Relaxed crystal structures

LaRe2Si2 (Imma), relaxed in PBE:
{"group": "Imma", "cell": {"a": 4.161, "b": 4.248, "c": 21.099}, "sites": [["La", "4e", 0, 0.25, 0.163], ["Re", "4e", 0, 0.25, 0.4615], ["Re", "4e", 0, 0.25, 0.9646], ["Si", "4e", 0, 0.25, 0.6037], ["Si", "4e", 0, 0.25, 0.7215]]}

LaRuSi (P4/nmm), relaxed in PBE:
{"group": "P4/nmm", "origin": 2, "cell": {"a": 4.255, "c": 7.176}, "sites": [["La", "2c", 0.25, 0.25, 0.6844], ["Ru", "2a", 0.75, 0.25, 0], ["Si", "2c", 0.25, 0.25, 0.1657]]}

LaScSi (I4/mmm), relaxed in PBE:
{"group": "I4/mmm", "cell": {"a": 4.339, "c": 16.192}, "sites": [["La", "4e", 0, 0, 0.3237], ["Sc", "4c", 0, 0.5, 0], ["Si", "4e", 0, 0, 0.1179]]}

LaIr2AlSi (P4/nmm), relaxed in PBE:
{"group": "P4/nmm", "origin": 2, "cell": {"a": 4.171, "c": 10.541}, "sites": [["La", "2c", 0.25, 0.25, 0.7475], ["Al", "2a", 0.75, 0.25, 0], ["Ir", "2c", 0.25, 0.25, 0.1432], ["Ir", "2b", 0.75, 0.25, 0.5], ["Si", "2c", 0.25, 0.25, 0.379]]}

LaGaSi (I41md), relaxed in PBE:
{"group": "I4_1md", "cell": {"a": 4.329, "c": 14.439}, "sites": [["La", "4a", 0, 0, 0], ["Ga", "4a", 0, 0, 0.5832], ["Si", "4a", 0, 0, 0.4158]]}

LaPt2BeSi (P4/nmm), relaxed in PBE:
{"group": "P4/nmm", "origin": 2, "cell": {"a": 4.243, "c": 9.77}, "sites": [["La", "2c", 0.25, 0.25, 0.7616], ["Be", "2a", 0.75, 0.25, 0], ["Pt", "2c", 0.25, 0.25, 0.108], ["Pt", "2b", 0.75, 0.25, 0.5], ["Si", "2c", 0.25, 0.25, 0.3632]]}

LaPt2Si2 (P4/nmm), relaxed in PBE:
{"group": "P4/nmm", "origin": 2, "cell": {"a": 4.331, "c": 9.869}, "sites": [["La", "2c", 0.25, 0.25, 0.7566], ["Si", "2a", 0.75, 0.25, 0], ["Pt", "2c", 0.25, 0.25, 0.1197], ["Pt", "2b", 0.75, 0.25, 0.5], ["Si", "2c", 0.25, 0.25, 0.371]]}

LaZnSi (P63/mmc), relaxed in PBE:
{"group": "P6_3/mmc", "cell": {"a": 4.222, "c": 8.778}, "sites": [["La", "2a", 0, 0, 0], ["Zn", "2c", "1/3", "2/3", 0.25], ["Si", "2d", "1/3", "2/3", 0.75]]}

LaZnSi (I41md), relaxed in PBE:
{"group": "I4_1md", "cell": {"a": 4.286, "c": 14.729}, "sites": [["La", "4a", 0, 0, 0], ["Zn", "4a", 0, 0, 0.5829], ["Si", "4a", 0, 0, 0.4166]]}

La2ZnSi3 (P6/mmm), relaxed in PBE:
{"group": "P6/mmm", "cell": {"a": 8.25, "c": 4.454}, "sites": [["La", "1a", 0, 0, 0], ["La", "3f", 0.5, 0, 0], ["Zn", "2d", "1/3", "2/3", 0.5], ["Si", "6m", 0.166, 0.332, 0.5]]}
